Relaxed surfaces of Cu7Se4 (Cmm2)

Miller indices refer to the conventional cell with roughly a = 9.2 Å, b = 9.1 Å, c = 4.4 Å. A slab's termination, or an adsorbate's site, needn't be the most stable one. Unless it was free, the lattice is the bulk crystal's, which may come from another functional.

A (001) slab (14 Cu and 8 Se atoms), relaxed in RPBE with the first 9 atoms held:
22
Lattice="6.4827 0 0 0.168 6.4805 0 0 0 21.2076" pbc="T T F"
Cu 2.264 2.206 9.401
Cu 4.387 4.275 9.401
Cu 0 0 9.541
Se 4.759 1.769 9.536
Se 1.892 4.711 9.536
Se 1.569 1.529 11.666
Se 5.082 4.952 11.666
Cu 5.566 0.941 11.83
Cu 1.085 5.539 11.83
Se 1.55 1.51 6.993
Se 5.101 4.97 6.993
Cu 5.621 0.884 7.368
Cu 1.03 5.596 7.368
Cu 3.241 0 8.169
Cu 0.084 3.24 8.169
Cu 3.241 0 13.018
Cu 0.084 3.24 13.018
Cu 2.43 2.367 13.738
Cu 4.221 4.113 13.738
Cu 0 0 14.04
Se 4.802 1.725 14.347
Se 1.849 4.756 14.347

A (001) slab (14 Cu and 8 Se atoms), relaxed in RPBE with the first 11 atoms held:
22
Lattice="6.4827 0 0 0.168 6.4805 0 0 0 21.2076" pbc="T T F"
Se 1.55 1.51 5.743
Se 5.101 4.97 5.743
Cu 5.621 0.884 6.118
Cu 1.03 5.596 6.118
Cu 3.241 0 6.919
Cu 0.084 3.24 6.919
Cu 2.264 2.206 8.151
Cu 4.387 4.275 8.151
Cu 0 0 8.291
Se 4.759 1.769 8.286
Se 1.892 4.711 8.286
Se 1.503 1.464 10.36
Se 5.148 5.016 10.36
Cu 5.501 1.007 10.607
Cu 1.149 5.474 10.607
Cu 3.241 0 11.73
Cu 0.084 3.24 11.73
Cu 2.426 2.364 12.392
Cu 4.225 4.117 12.392
Cu 0 0 12.764
Se 4.79 1.737 13.066
Se 1.861 4.743 13.066

A (001) slab (14 Cu and 8 Se atoms), relaxed in RPBE with the first 11 atoms held:
22
Lattice="6.4827 0 0 0.168 6.4805 0 0 0 21.2076" pbc="T T F"
Se 4.802 1.725 5.611
Se 1.849 4.756 5.611
Cu 0 0 5.917
Cu 2.43 2.367 6.219
Cu 4.221 4.113 6.219
Cu 3.241 0 6.94
Cu 0.084 3.24 6.94
Cu 5.566 0.941 8.128
Cu 1.085 5.539 8.128
Se 1.569 1.529 8.291
Se 5.082 4.952 8.291
Cu 0 0 10.249
Se 4.683 1.847 10.374
Se 1.968 4.634 10.374
Cu 2.135 2.08 10.669
Cu 4.516 4.4 10.669
Cu 3.241 0 11.799
Cu 0.084 3.24 11.799
Cu 5.614 0.892 12.447
Cu 1.037 5.589 12.447
Se 1.509 1.47 13.004
Se 5.142 5.011 13.004

A (001) slab with H added as an adsorbate (14 Cu, 1 H and 8 Se atoms), relaxed in RPBE with the first 11 atoms held:
23
Lattice="6.4827 0 0 0.168 6.4805 0 0 0 21.2076" pbc="T T F"
Se 1.55 1.51 5.743
Se 5.101 4.97 5.743
Cu 5.621 0.884 6.118
Cu 1.03 5.596 6.118
Cu 3.241 0 6.919
Cu 0.084 3.24 6.919
Cu 2.264 2.206 8.151
Cu 4.387 4.275 8.151
Cu 0 0 8.291
Se 4.759 1.769 8.286
Se 1.892 4.711 8.286
Se 1.52 1.481 10.362
Se 5.106 4.976 10.378
Cu 5.529 0.938 10.63
Cu 1.081 5.502 10.63
Cu 3.174 0.014 11.668
Cu 0.097 3.172 11.668
Cu 3.985 3.883 12.201
Se 4.738 1.645 12.891
Se 1.767 4.693 12.891
Cu 0.569 0.555 12.958
Cu 2.313 2.254 13.106
H 1.401 1.365 14.117

A (001) slab with CO added as an adsorbate (1 C, 14 Cu, 1 O and 8 Se atoms), relaxed in RPBE with the first 11 atoms held:
24
Lattice="6.4827 0 0 0.168 6.4805 0 0 0 21.2076" pbc="T T F"
Se 4.802 1.725 5.611
Se 1.849 4.756 5.611
Cu 0 0 5.917
Cu 2.43 2.367 6.219
Cu 4.221 4.113 6.219
Cu 3.241 0 6.94
Cu 0.084 3.24 6.94
Cu 5.566 0.941 8.128
Cu 1.085 5.539 8.128
Se 1.569 1.529 8.291
Se 5.082 4.952 8.291
Se 4.754 1.8 10.285
Se 1.936 4.794 10.379
Cu 6.149 5.781 10.439
Cu 2.299 2.304 10.554
Cu 4.286 4.162 10.64
Cu 3.329 0.167 11.638
Cu 0.132 3.364 11.655
Cu 5.896 0.973 12.306
Se 5.154 5.178 12.823
Cu 1.295 5.651 12.795
Se 1.623 1.702 12.873
C 1.865 4.956 14.429
O 2.128 4.668 15.508

A (001) slab with CO added as an adsorbate (1 C, 14 Cu, 1 O and 8 Se atoms), relaxed in RPBE with the first 11 atoms held:
24
Lattice="6.4827 0 0 0.168 6.4805 0 0 0 21.2076" pbc="T T F"
Se 1.55 1.51 5.743
Se 5.101 4.97 5.743
Cu 5.621 0.884 6.118
Cu 1.03 5.596 6.118
Cu 3.241 0 6.919
Cu 0.084 3.24 6.919
Cu 2.264 2.206 8.151
Cu 4.387 4.275 8.151
Cu 0 0 8.291
Se 4.759 1.769 8.286
Se 1.892 4.711 8.286
Se 1.574 1.536 10.426
Se 5.128 4.999 10.355
Cu 5.571 0.98 10.63
Cu 1.121 5.548 10.628
Cu 6.527 3.272 11.626
Cu 3.436 6.441 11.632
Cu 4.027 3.926 12.242
Cu 2.238 2.185 12.82
Se 4.753 1.659 12.932
Se 1.777 4.714 12.93
Cu 0.473 0.467 13.001
C 1.472 1.442 14.449
O 1.465 1.442 15.611

A (001) slab (14 Cu and 8 Se atoms), relaxed in RPBE with the first 11 atoms held:
22
Lattice="6.4827 0 0 0.168 6.4805 0 0 0 21.2076" pbc="T T F"
Se 1.55 1.51 5.743
Se 5.101 4.97 5.743
Cu 5.621 0.884 6.118
Cu 1.03 5.596 6.118
Cu 3.241 0 6.919
Cu 0.084 3.24 6.919
Cu 2.264 2.206 8.151
Cu 4.387 4.275 8.151
Cu 0 0 8.291
Se 4.759 1.769 8.286
Se 1.892 4.711 8.286
Se 1.487 1.449 10.333
Se 5.12 4.989 10.387
Cu 5.415 0.955 10.611
Cu 1.096 5.389 10.612
Cu 6.531 3.177 11.735
Cu 3.346 6.448 11.736
Cu 2.388 2.329 12.419
Cu 4.16 4.054 12.397
Cu 0.514 0.502 12.649
Se 4.816 1.715 13.017
Se 1.839 4.77 13.017
